Relaxed structures from a DFT study of Ga on Ta's site in TaC (Fm-3m)

They can include metastable forms and reference structures, such as a clean host or a free molecule. Learned potentials proposed many of the starting structures, and made any amorphous part.

A periodic cell (C64GaTa63), relaxed in PBEsol:
128
Lattice="0 8.8778 8.8778 8.8778 0 8.8778 8.8778 8.8778 0" pbc="T T T"
Ta 2.212 0.001 2.215
C 2.219 2.223 2.221
Ta 4.435 2.22 2.219
C 4.437 4.44 2.215
Ta 6.657 4.442 2.219
C 6.654 6.658 2.221
Ta 8.876 6.664 2.215
C 8.876 8.879 2.197
Ta 4.437 0.001 4.439
Ta 2.217 2.221 4.436
C 4.437 2.217 4.438
Ta 6.656 2.22 4.44
C 2.214 4.44 4.438
Ta 4.437 4.44 4.438
C 6.66 4.44 4.438
Ta 8.876 4.44 4.438
C 4.437 6.663 4.438
Ta 6.656 6.66 4.436
C 8.876 6.665 4.438
Ta 11.095 6.66 4.436
C 6.661 8.879 4.438
C 11.09 8.879 4.438
C 8.876 11.093 4.438
Ta 8.876 8.88 4.457
Ta 6.66 0.001 6.662
Ta 4.439 2.221 6.658
C 6.654 2.223 6.656
Ta 8.876 2.216 6.662
Ta 2.217 4.442 6.658
C 4.437 4.44 6.661
Ta 6.657 4.438 6.658
C 8.876 4.44 6.663
Ta 11.095 4.439 6.658
C 2.219 6.658 6.656
Ta 4.435 6.66 6.659
C 6.653 6.656 6.654
Ta 8.876 6.659 6.657
C 11.099 6.657 6.655
Ta 13.317 6.66 6.658
C 4.437 8.879 6.663
Ta 6.655 8.879 6.657
C 8.876 8.879 6.666
Ta 11.096 8.879 6.656
C 13.314 8.879 6.663
C 6.653 11.102 6.654
Ta 8.876 11.1 6.657
C 11.098 11.102 6.654
C 8.876 13.318 6.663
Ga 8.877 0.002 8.877
Ta 6.66 2.216 8.877
C 8.876 2.199 8.877
Ta 11.091 2.217 8.877
Ta 4.437 4.44 8.877
C 6.662 4.44 8.877
C 11.09 4.44 8.877
Ta 13.315 4.44 8.877
Ta 8.876 4.458 8.877
Ta 2.213 6.664 8.877
C 4.437 6.665 8.877
Ta 6.655 6.659 8.877
C 8.876 6.668 8.878
Ta 11.096 6.658 8.877
C 13.315 6.665 8.877
Ta 15.538 6.665 8.878
C 2.195 8.879 8.877
Ta 4.454 8.879 8.877
C 6.665 8.879 8.877
Ta 8.875 8.879 8.877
C 11.087 8.879 8.877
Ta 13.297 8.88 8.877
C 15.557 8.879 8.877
C 4.437 11.093 8.877
Ta 6.655 11.1 8.877
C 8.876 11.09 8.877
Ta 11.096 11.1 8.877
C 13.315 11.093 8.877
C 6.662 13.318 8.877
Ta 8.876 13.301 8.877
C 11.09 13.319 8.877
C 8.876 15.56 8.878
Ta 8.876 2.217 11.092
C 8.876 4.44 11.091
Ta 11.095 4.439 11.097
Ta 4.435 6.66 11.096
C 6.653 6.656 11.1
Ta 8.876 6.658 11.098
C 11.098 6.657 11.1
Ta 13.316 6.66 11.096
C 4.437 8.879 11.091
Ta 6.655 8.879 11.098
C 8.876 8.879 11.088
Ta 11.096 8.879 11.099
C 13.315 8.879 11.091
Ta 15.539 8.879 11.092
C 6.653 11.102 11.1
Ta 8.876 11.1 11.098
C 11.098 11.102 11.1
Ta 13.316 11.098 11.097
C 15.532 11.101 11.099
C 8.876 13.318 11.091
Ta 11.095 13.32 11.096
C 13.314 13.318 11.093
Ta 15.534 13.316 11.097
C 11.097 15.536 11.099
Ta 8.876 4.44 13.316
Ta 6.656 6.66 13.318
C 8.876 6.665 13.316
Ta 11.095 6.66 13.318
C 6.662 8.879 13.316
Ta 8.876 8.879 13.299
C 11.09 8.879 13.316
Ta 13.314 8.879 13.316
C 8.876 11.093 13.317
Ta 11.095 11.098 13.318
C 13.315 11.095 13.316
Ta 15.534 11.099 13.314
C 11.092 13.318 13.316
Ta 13.315 13.318 13.316
C 15.537 13.318 13.316
C 13.314 15.541 13.316
Ta 8.876 6.664 15.54
Ta 11.091 8.879 15.54
C 11.097 11.101 15.534
Ta 13.312 11.099 15.536
C 13.315 13.318 15.539
Ta 15.534 13.32 15.536
C 15.532 15.536 15.534
C 8.876 8.879 15.558
